Relaxed point defects in ZrPdIn2 (Cmcm)

Each is one defect in a periodic cell, named by the atoms that it adds and removes. Nearby atoms may have rearranged, and its site needn't be the most stable one. Unless it was free, the lattice is the bulk crystal's, which may come from another functional.

One interstitial H atom (HIn8Pd4Zr4), relaxed in r2SCAN with the lattice free:
17
Lattice="1.6809 5.8613 0.0001 1.6774 -5.86 8.2901 3.3551 -11.72 0" pbc="T T T"
In 3.37 -10.154 0.344
In 1.688 -4.305 0.337
Zr 3.361 -6.314 2.085
Pd 3.371 -2.975 2.108
Zr 1.683 -0.454 2.078
Pd 1.694 2.885 2.055
In 3.365 -10.165 3.826
In 1.693 -4.294 3.819
In 5.042 -7.443 4.437
In 3.358 -1.492 4.475
Zr 5.074 -11.135 6.226
Pd 3.332 -8.688 6.226
H 5.051 -6.027 6.227
Zr 3.337 -5.304 6.226
Pd 1.712 -2.836 6.226
In 5.042 -7.443 8.016
In 3.358 -1.492 7.978
